Relaxed point defects in CoGa2 (P4/mmm)

Each is one defect in a periodic cell, named by the atoms that it adds and removes. Nearby atoms may have rearranged, and its site needn't be the most stable one. Unless it was free, the lattice is the bulk crystal's, which may come from another functional.

One Co vacancy (Co15Ga32, net moment 0.1 μB), relaxed in r2SCAN:
47
Lattice="0 8.1705 -5.2513 8.1705 0 -5.2513 0 -8.1705 -5.2513" pbc="T T T"
Ga 6.177 0 -14.46
Ga 6.116 0 -11.82
Co 4.055 0 -10.503
Ga 4.101 -6.132 -9.187
Ga 2.039 -4.069 -9.187
Ga 6.132 -4.101 -9.187
Ga 0 -1.993 -9.209
Ga 4.069 -2.039 -9.187
Ga 1.993 0 -9.209
Ga 6.116 0 -9.185
Ga 0 1.993 -9.209
Ga 4.069 2.039 -9.187
Ga 2.039 4.069 -9.187
Ga 6.132 4.101 -9.187
Ga 4.101 6.132 -9.187
Co 4.085 -4.085 -7.877
Co 0 0 -7.894
Co 4.085 0 -7.877
Co 4.085 4.085 -7.877
Ga 4.069 -6.132 -6.567
Ga 2.039 -4.101 -6.567
Ga 6.132 -4.069 -6.567
Ga 0 -2.054 -6.569
Ga 4.101 -2.039 -6.567
Ga 2.054 0 -6.569
Ga 4.101 2.039 -6.567
Ga 0 2.054 -6.569
Ga 2.039 4.101 -6.567
Ga 6.132 4.069 -6.567
Ga 4.069 6.132 -6.567
Ga 6.177 0 -6.545
Co 0 -4.115 -5.251
Co 4.085 -4.085 -5.251
Co 0 0 -5.251
Co 4.115 0 -5.251
Co 0 4.115 -5.251
Co 4.085 4.085 -5.251
Ga 0 -2.054 -3.934
Ga 2.054 0 -3.934
Ga 0 2.054 -3.934
Co 0 -4.085 -2.626
Co 0 0 -2.608
Co 4.085 0 -2.626
Co 0 4.085 -2.626
Ga 0 -1.993 -1.294
Ga 1.993 0 -1.294
Ga 0 1.993 -1.294

One Ga vacancy (Co16Ga31), relaxed in r2SCAN:
47
Lattice="0 8.1705 -5.2513 8.1705 0 -5.2513 0 -8.1705 -5.2513" pbc="T T T"
Ga 6.138 -4.08 -11.807
Ga 6.138 -0.005 -11.824
Co 4.088 -4.09 -10.497
Co 4.083 0.005 -10.497
Co 4.083 4.08 -10.497
Ga 6.196 -8.042 -9.19
Ga 6.196 -4.214 -9.19
Ga 4.085 -2.043 -9.19
Ga 6.135 0.03 -9.19
Ga 1.974 0.128 -9.19
Ga 4.099 2.043 -9.19
Ga 1.974 3.957 -9.19
Ga 6.135 4.055 -9.19
Co 4.088 -4.09 -7.883
Co 0 -0.088 -7.859
Co 4.083 0.005 -7.883
Co 4.083 4.08 -7.883
Ga 0 2.043 -6.793
Ga 4.085 -6.128 -6.564
Ga 2.033 -4.08 -6.555
Ga 6.138 -4.08 -6.573
Ga 0 -2.043 -6.564
Ga 4.085 -2.043 -6.564
Ga 2.033 -0.005 -6.573
Ga 6.138 -0.005 -6.555
Ga 4.085 2.043 -6.564
Ga 2.033 4.09 -6.573
Ga 4.085 6.128 -6.564
Ga 2.033 8.166 -6.555
Ga 0 -6.128 -6.335
Co 0 -3.998 -5.269
Co 0 8.083 -5.269
Co 0 0.031 -5.249
Co 4.088 0.005 -5.246
Co 0 4.054 -5.249
Ga 0 -2.009 -3.938
Ga 4.085 -2.043 -3.938
Ga 2.036 0.03 -3.938
Ga 0 2.043 -3.938
Ga 4.071 2.043 -3.938
Ga 2.036 4.055 -3.938
Ga 0 6.094 -3.938
Co 0 -3.998 -2.607
Co 0 0.031 -2.628
Co 4.088 0.005 -2.631
Co 0 4.054 -2.628
Ga 0 -2.043 -1.313
